Relaxed surfaces of MnO (P42/mnm)

Miller indices refer to the conventional cell with roughly a = 5.7 Å, c = 3.4 Å. A slab's termination, or an adsorbate's site, needn't be the most stable one. Unless it was free, the lattice is the bulk crystal's, which may come from another functional.

A (100) slab (16 Mn and 16 O atoms), relaxed in r2SCAN+U:
32
Lattice="6.5816 0 0 -3.2824 5.869 0 0 0 23.7374" pbc="T T F"
O 1.738 0.905 7.272
O 3.388 3.839 7.272
Mn 0.142 1.941 7.507
Mn 1.792 4.875 7.507
Mn 3.26 1.966 7.899
Mn -1.672 4.9 7.899
O 5.07 0.933 7.986
O 0.138 3.868 7.986
O 3.18 1.983 10.045
O -1.752 4.917 10.045
Mn 4.92 0.919 10.1
Mn -0.012 3.853 10.1
Mn 1.669 0.904 10.81
O -0.107 1.979 10.829
Mn 3.319 3.839 10.81
O 1.542 4.913 10.829
O 1.757 0.956 12.908
Mn -0.019 2.031 12.927
O 3.407 3.89 12.908
Mn 1.63 4.965 12.927
Mn 3.312 2.016 13.637
Mn -1.62 4.95 13.637
O 5.051 0.952 13.693
O 0.119 3.886 13.693
Mn 4.971 0.969 15.838
O 3.161 2.001 15.751
Mn 0.039 3.903 15.838
O -1.771 4.936 15.751
Mn 1.507 0.994 16.231
Mn 3.157 3.928 16.231
O -0.089 2.03 16.466
O 1.561 4.964 16.466
